Relaxed surfaces of Y8AsAlSi2O20 (P1)

Miller indices refer to the conventional cell with roughly a = 9.2 Å, b = 7.0 Å, c = 6.7 Å, alpha = 90.0°, beta = 106.6°, gamma = 90.0°. A slab's termination, or an adsorbate's site, needn't be the most stable one. Unless it was free, the lattice is the bulk crystal's, which may come from another functional.

A (100) slab (2 Al, 2 As, 40 O, 4 Si and 16 Y atoms), relaxed in r2SCAN with the first 28 atoms held:
64
Lattice="6.7139 0 0 -0.0729 6.913 0 0 0 31.3007" pbc="T T F"
O 0.877 1.061 12.126
O 4.246 2.566 12.205
O 0.5 4.427 12.165
O 3.75 6.229 12.208
O 2.649 3.994 13.68
As 3.991 2.954 13.839
O 6.042 6.481 13.787
Al 0.659 0.827 13.882
O 5.064 4.087 14.421
Y 0.614 4.608 14.486
Y 3.948 6.099 14.482
O 0.239 2.294 14.69
O 1.802 6.74 14.676
O 3.847 1.632 14.818
O 2.851 5.174 16.482
O 6.354 4.802 16.571
O 4.871 0.137 16.651
Y 6.078 2.412 16.748
Y 2.64 0.801 16.843
O 1.572 2.833 16.963
O 0.524 0.363 17.448
Si 2.694 3.902 17.442
Si 5.964 6.146 17.351
O 3.992 2.867 17.513
O 6.205 2.516 19.048
O 2.469 4.291 19.039
O 5.748 5.83 18.959
O 2.801 0.682 19.059
O 1.852 5.025 7.771
O 0.714 0.657 7.854
O 4.052 3.049 7.904
O 5.238 5.584 7.902
Y 5.226 0.864 8.132
Y 1.851 2.836 8.06
Si 1.674 6.444 8.472
O 3.054 0.555 8.606
Si 5.078 4.15 8.574
O 6.403 3.137 8.672
O 1.448 6.152 10.122
O 1.932 2.785 10.21
O 4.798 4.398 10.217
O 5.25 0.929 10.269
Y 2.973 0.935 10.913
Y 6.445 2.716 10.963
Y 2.649 4.515 11.349
Y 6.018 6.188 11.515
Y 0.537 0.711 19.751
Y 4.048 2.415 19.822
Y 0.257 4.204 20.196
Y 3.604 5.963 20.308
O 5.199 0.731 20.944
O 4.791 4.165 20.955
O 1.3 5.994 20.986
O 1.929 2.443 21.14
O 0.269 3.784 22.557
O 3.518 6.234 22.564
Al 4.94 0.502 22.749
As 1.616 2.736 22.815
Y 4.78 4.196 23.135
Y 1.372 5.994 23.139
O 4.63 2.084 23.333
O 5.955 6.191 23.462
O 1.351 1.317 23.603
O 2.53 3.93 23.607
